Relaxed crystal structures

Nb3Sb3O13 (Cm), relaxed in HSE06:
{"group": "Cm", "cell": {"a": 12.987, "b": 7.368, "c": 7.452, "beta": 124.87}, "sites": [["Nb", "2a", 0, 0, 0], ["Nb", "4b", 0.2509, 0.2483, 0.53], ["Sb", "2a", 1.0046, 0, 0.5104], ["Sb", "4b", 0.2542, 0.2619, 0.0906], ["O", "2a", 0.0642, 0, 0.8146], ["O", "2a", 0.305, 0, 0.5589], ["O", "2a", 0.68, 0, 0.9986], ["O", "2a", 0.7052, 0, 0.461], ["O", "2a", 0.951, 0, 0.2009], ["O", "4b", 0.1249, 0.1904, 0.5668], ["O", "4b", 0.143, 0.1889, 0.1868], ["O", "4b", 0.3723, 0.3136, 0.4177], ["O", "4b", 0.383, 0.3155, 0.8209]]}

Sb3O3(BO3) (P63/m), relaxed in HSE06:
{"group": "P6_3/m", "cell": {"a": 10.837, "c": 4.093}, "sites": [["Sb", "6h", 0.6348, 0.0366, 0.25], ["O", "6h", 0.425, 0.9587, 0.25], ["O", "6h", 0.7232, 0.2451, 0.25], ["B", "2d", "2/3", "1/3", 0.25]]}

TiSb2O5 (P21/m), relaxed in HSE06:
{"group": "P2_1/m", "cell": {"a": 8.456, "b": 4.015, "c": 9.439, "beta": 83.13}, "sites": [["Ti", "2e", 0.0363, 0.25, 0.1115], ["Sb", "2e", 0.4682, 0.25, 0.1426], ["Sb", "2e", 0.8482, 0.25, 0.4726], ["O", "2e", 0.9734, 0.25, 0.9272], ["O", "2e", 0.2374, 0.25, 0.1522], ["O", "2e", 0.8904, 0.25, 0.2659], ["O", "2e", 0.5306, 0.25, 0.9301], ["O", "2e", 0.0706, 0.25, 0.528]]}

SbOF (Pnma), relaxed in HSE06:
{"group": "Pnma", "cell": {"a": 9.089, "b": 4.099, "c": 5.787}, "sites": [["Sb", "4c", 0.9309, 0.25, 0.2008], ["O", "4c", 0.0522, 0.25, 0.9133], ["F", "4c", 0.7397, 0.25, 0.0477]]}

SbBO3 (Pc), relaxed in HSE06:
{"group": "Pc", "cell": {"a": 7.314, "b": 5.66, "c": 8.219, "beta": 87.74}, "sites": [["Sb", "2a", 0.1806, 0.9516, 0], ["Sb", "2a", 0.8271, 0.9647, 0.2659], ["B", "2a", 0.4248, 0.3812, 0.0556], ["B", "2a", 0.5819, 0.3842, 0.3229], ["O", "2a", 0.9113, 0.0125, 0.0164], ["O", "2a", 0.0971, 0.0059, 0.2592], ["O", "2a", 0.2914, 0.269, -0.0232], ["O", "2a", 0.7506, 0.2971, 0.2831], ["O", "2a", 0.5531, 0.5209, 0.9754], ["O", "2a", 0.4381, 0.3606, 0.2214]]}

Sb3O3(BO3) (P-1), relaxed in HSE06:
{"group": "P-1", "cell": {"a": 9.578, "b": 10.867, "c": 4.12, "alpha": 93.01, "beta": 85.88, "gamma": 79.53}, "sites": [["Sb", "2i", 0.4612, 0.1228, 0.2726], ["Sb", "2i", 0.1347, 0.5077, 0.23], ["Sb", "2i", 0.8991, 0.0988, 0.2857], ["B", "2i", 0.1624, 0.223, 0.2616], ["O", "2i", 0.2558, 0.115, 0.3071], ["O", "2i", 0.2182, 0.3279, 0.1965], ["O", "2i", 0.0188, 0.2279, 0.2775], ["O", "2i", 0.5305, 0.9375, 0.2365], ["O", "2i", 0.9252, 0.5151, 0.2643], ["O", "2i", 0.0379, 0.938, 0.2341]]}

Sb4BO6(BO3) (P21), relaxed in HSE06:
{"group": "P2_1", "cell": {"a": 9.533, "b": 4.158, "c": 17.677, "beta": 102.56}, "sites": [["Sb", "2a", 0.5174, 0.25, 0.0753], ["Sb", "2a", 0.3575, 0.2208, 0.3162], ["Sb", "2a", 0.9447, 0.361, 0.0606], ["Sb", "2a", 0.082, 0.7142, 0.3061], ["B", "2a", 0.2626, 0.2783, 0.1386], ["B", "2a", 0.0343, 0.8071, 0.4713], ["O", "2a", 0.3083, 0.2638, 0.0702], ["O", "2a", 0.5002, 0.2582, 0.9611], ["O", "2a", 0.3627, 0.2198, 0.2059], ["O", "2a", 0.1493, 0.2181, 0.3145], ["O", "2a", 0.1241, 0.3517, 0.1404], ["O", "2a", 0.0098, 0.3535, 0.9615], ["O", "2a", 0.2904, 0.719, 0.3065], ["O", "2a", 0.1032, 0.6909, 0.4181], ["O", "2a", -0.0084, 0.1213, 0.4688]]}

Sb4BO6(BO3) (P21), relaxed in HSEsol:
{"group": "P2_1", "cell": {"a": 9.142, "b": 4.119, "c": 16.826, "beta": 108.22}, "sites": [["Sb", "2a", 0.5346, 0.25, 0.0813], ["Sb", "2a", 0.4022, 0.2499, 0.338], ["Sb", "2a", 0.9446, 0.4551, 0.0614], ["Sb", "2a", 0.1073, 0.7404, 0.3095], ["B", "2a", 0.2837, 0.3183, 0.1483], ["B", "2a", 0.0419, 0.838, 0.4744], ["O", "2a", 0.3162, 0.2693, 0.0748], ["O", "2a", 0.4935, 0.259, 0.9583], ["O", "2a", 0.398, 0.2482, 0.221], ["O", "2a", 0.1805, 0.2473, 0.325], ["O", "2a", 0.1459, 0.4397, 0.1489], ["O", "2a", 0.0064, 0.4421, 0.9592], ["O", "2a", 0.3308, 0.749, 0.3247], ["O", "2a", 0.1249, 0.7205, 0.4274], ["O", "2a", 0.9933, 0.1527, 0.4662]]}

Sb4BO6(BO3) (P21), relaxed in HSE06:
{"group": "P2_1", "cell": {"a": 10.119, "b": 4.206, "c": 17.434, "beta": 107.9}, "sites": [["Sb", "2a", 0.5185, 0.25, 0.0765], ["Sb", "2a", 0.3103, 0.1574, 0.302], ["Sb", "2a", 0.0435, 0.6533, 0.2601], ["Sb", "2a", 0.909, 0.6563, 0.4297], ["B", "2a", 0.2618, 0.2676, 0.1212], ["B", "2a", 0.0452, 0.4978, 0.0353], ["O", "2a", 0.3178, 0.2751, 0.0594], ["O", "2a", 0.4987, 0.2699, 0.96], ["O", "2a", 0.3368, 0.1554, 0.1949], ["O", "2a", 0.1063, 0.1591, 0.2738], ["O", "2a", 0.249, 0.6599, 0.286], ["O", "2a", 0.0449, 0.6557, 0.3719], ["O", "2a", 0.0453, 0.6554, 0.5389], ["O", "2a", 0.1296, 0.3852, 0.1069], ["O", "2a", 0.0277, 0.818, 0.0286]]}

Sb3O3(BO3) (P21), relaxed in HSE06:
{"group": "P2_1", "cell": {"a": 9.729, "b": 4.194, "c": 22.153, "beta": 101.71}, "sites": [["Sb", "2a", 0.5097, 0.25, 0.059], ["Sb", "2a", 0.2344, 0.1855, 0.2333], ["Sb", "2a", 0.9664, 0.681, 0.1931], ["Sb", "2a", 0.7538, 0.6827, 0.307], ["Sb", "2a", 0.874, 0.1826, 0.4219], ["Sb", "2a", 0.6309, 0.1829, 0.5267], ["B", "2a", 0.2346, 0.2887, 0.0962], ["B", "2a", 0.0365, 0.5393, 0.0277], ["O", "2a", 0.3055, 0.2752, 0.0491], ["O", "2a", 0.5039, 0.2686, 0.9692], ["O", "2a", 0.2934, 0.1801, 0.1533], ["O", "2a", 1.0286, 0.1857, 0.2062], ["O", "2a", 0.1742, 0.6865, 0.2203], ["O", "2a", 0.9259, 0.6825, 0.2757], ["O", "2a", 0.844, 0.6826, 0.3956], ["O", "2a", 0.7877, 0.1826, 0.333], ["O", "2a", 0.6981, 0.1826, 0.4499], ["O", "2a", 0.4287, 0.1824, 0.488], ["O", "2a", 0.1035, 0.4276, 0.0838], ["O", "2a", 0.017, 0.8596, 0.0227]]}

Sb4BO6(BO3) (Pmmn), relaxed in HSE06:
{"group": "Pmmn", "origin": 2, "cell": {"a": 4.168, "b": 13.11, "c": 12.331}, "sites": [["Sb", "4e", 0.25, 0.9794, 0.3975], ["Sb", "4e", 0.25, 0.0968, 0.0185], ["B", "4e", 0.25, 0.1511, 0.2524], ["O", "2a", 0.25, 0.25, 0.2133], ["O", "4e", 0.25, 0.1263, 0.3584], ["O", "4e", 0.25, 0.0037, 0.5563], ["O", "4e", 0.25, 0.0747, 0.1759], ["O", "4e", 0.25, 0.9493, 0.9829]]}

Sb4BO6(BO3) (P21212), relaxed in HSE06:
{"group": "P2_12_12", "cell": {"a": 4.151, "b": 12.588, "c": 12.163}, "sites": [["Sb", "4c", 0.9968, 0.7238, 0.3968], ["Sb", "4c", 0.2297, 0.8516, 0.0188], ["B", "4c", 0.0701, 0.9012, 0.247], ["O", "2a", 0, 0, 0.2031], ["O", "4c", 0.9832, 0.8738, 0.3499], ["O", "4c", 0.993, 0.7563, 0.5564], ["O", "4c", 0.2196, 0.8295, 0.1788], ["O", "4c", 0.2201, 0.6979, 0.9812]]}
